Relaxed structures from a DFT study of interstitial H in Y2O3 (Ia-3)

They can include metastable forms and reference structures, such as a clean host or a free molecule. Learned potentials proposed many of the starting structures, and made any amorphous part.

A periodic cell (HO96Y64, charge -1), relaxed in r2SCAN:
161
Lattice="0 -10.6089 -10.6089 10.6089 0 10.6089 -10.6089 -10.6089 0" pbc="T T T"
O -1.622 -11.883 -9.452
O -4.149 -14.292 -9.333
O -6.582 -17.067 -8.996
Y -7.94 -18.584 -7.955
Y -4.958 -15.906 -7.954
Y -2.654 -13.26 -7.957
Y -0.352 -10.607 -7.957
O -6.581 -14.755 -6.91
O -4.03 -11.765 -6.925
O 1.274 -9.452 -6.917
O -6.451 -19.619 -6.591
O -4.146 -17.5 -6.569
O -1.159 -12.219 -6.583
O -9 -17.188 -6.466
O -3.695 -14.634 -6.462
O -1.607 -9.333 -6.462
Y -5.306 -13.26 -5.656
Y 0.003 -7.955 -5.648
Y -2.654 -16.256 -5.298
Y -7.959 -15.568 -5.3
Y -2.651 -10.955 -5.31
Y 2.673 -10.268 -5.326
Y -5.309 -18.568 -4.969
Y 0.005 -13.259 -4.961
O -1.59 -14.648 -4.162
O 1.618 -11.883 -4.151
O -3.698 -19.937 -4.136
O -6.913 -17.184 -4.142
O -4.142 -12.22 -4.068
O -3.693 -9.332 -4.15
O -1.16 -17.528 -4.025
O -6.462 -14.3 -4.029
O 1.161 -9 -4.032
O -1.163 -6.914 -4.029
O -4.03 -17.066 -3.685
O -9.335 -14.751 -3.694
O 1.278 -14.753 -3.689
O -1.265 -11.768 -3.717
O 4.031 -9.45 -3.697
Y -2.657 -18.563 -2.651
Y -0.342 -15.915 -2.653
Y -2.648 -13.27 -2.676
Y 2.652 -13.256 -2.654
Y -4.95 -10.612 -2.669
Y 5.649 -10.607 -2.65
Y 2.65 -7.955 -2.653
Y -0.345 -5.308 -2.653
Y -5.645 -15.891 -2.63
Y -7.939 -13.262 -2.634
Y 0.334 -10.605 -2.648
Y -2.652 -7.974 -2.633
O -1.278 -20.064 -1.611
O 1.275 -17.074 -1.609
O -4.019 -14.737 -1.605
O 4.033 -11.766 -1.607
O -6.568 -11.747 -1.601
O -1.288 -9.463 -1.598
O 1.271 -6.466 -1.607
O -1.15 -14.313 -1.285
O -9.456 -12.221 -1.276
O 1.167 -12.216 -1.279
O -3.648 -11.866 -1.29
O -4.166 -9.007 -1.262
O 6.461 -9.001 -1.27
O 4.146 -6.911 -1.272
O -1.158 -3.698 -1.275
O -1.604 -17.195 -1.16
O 3.692 -14.636 -1.153
O 6.915 -11.882 -1.152
O 1.606 -9.336 -1.157
O -1.614 -6.579 -1.156
O -6.904 -14.625 -1.145
Y -0.001 -18.567 -0.345
Y 5.304 -13.259 -0.346
Y -5.228 -13.17 -0.278
Y -0.022 -7.978 -0.339
Y 2.648 -16.261 0.004
Y -2.653 -15.58 0.002
Y -7.975 -10.963 0.004
Y 2.653 -10.954 -0.001
Y 7.954 -10.262 0.001
Y 2.655 -5.639 -0.003
Y -2.654 -4.952 -0.001
Y -2.744 -10.33 0.077
Y 0.01 -13.267 0.34
Y 5.302 -7.957 0.346
Y -0.007 -2.654 0.347
Y -5.302 -7.939 0.356
O -1.504 -11.866 1.136
O -6.907 -9.346 1.14
O 1.614 -14.644 1.166
H -4.096 -11.817 1.21
O 3.696 -9.338 1.158
O 6.92 -6.609 1.157
O -3.694 -6.54 1.164
O 1.587 -4.039 1.16
O 1.155 -17.522 1.275
O -4.17 -14.41 1.258
O -6.596 -12.265 1.258
O 4.151 -12.219 1.274
O -1.176 -9.002 1.287
O 9.448 -9 1.273
O 1.152 -6.923 1.275
O -1.292 -14.733 1.599
O 1.305 -11.765 1.617
O 6.577 -9.456 1.612
O 4.024 -6.472 1.608
O -1.28 -4.146 1.611
O 1.235 -1.163 1.612
O -4.048 -9.318 1.658
Y -2.761 -13.153 2.545
Y 0.329 -15.903 2.649
Y -5.584 -10.685 2.562
Y 2.649 -7.957 2.648
Y 2.654 -13.263 2.652
Y -0.333 -10.61 2.653
Y 4.957 -10.609 2.651
Y 7.955 -7.959 2.655
Y -2.644 -7.932 2.657
Y 0.342 -5.31 2.652
Y 5.643 -5.315 2.66
Y 2.627 -2.656 2.662
O 1.281 -9.448 3.701
O 9.332 -6.463 3.696
O -1.266 -6.446 3.715
O 4.018 -4.155 3.704
O -4.047 -11.744 3.802
O 1.159 -14.304 4.029
O -1.181 -12.207 4.014
O 4.15 -8.997 4.028
O 6.469 -6.919 4.037
O 1.141 -3.714 4.04
O 3.696 -11.881 4.144
O 1.614 -6.583 4.145
O 6.902 -4.013 4.125
O 3.698 -1.286 4.129
O -1.601 -9.323 4.156
Y 0.002 -7.955 4.964
Y 5.305 -2.652 4.973
Y -2.646 -10.948 5.316
Y 2.654 -10.263 5.305
Y 7.953 -5.633 5.295
Y 2.65 -4.963 5.307
Y -0.011 -13.257 5.634
Y 5.308 -7.953 5.653
O 1.609 -11.883 6.46
O 3.694 -6.58 6.466
O 8.999 -4.028 6.464
O 1.16 -8.999 6.581
O 4.143 -3.7 6.587
O 6.46 -1.616 6.61
O -1.269 -11.774 6.92
O 4.028 -9.444 6.904
O 6.578 -6.459 6.915
Y 0.347 -10.612 7.954
Y 2.656 -7.961 7.962
Y 4.958 -5.304 7.959
Y 7.958 -2.651 7.96
O 6.576 -4.143 9.002
O 4.139 -6.903 9.334
O 1.599 -9.333 9.445
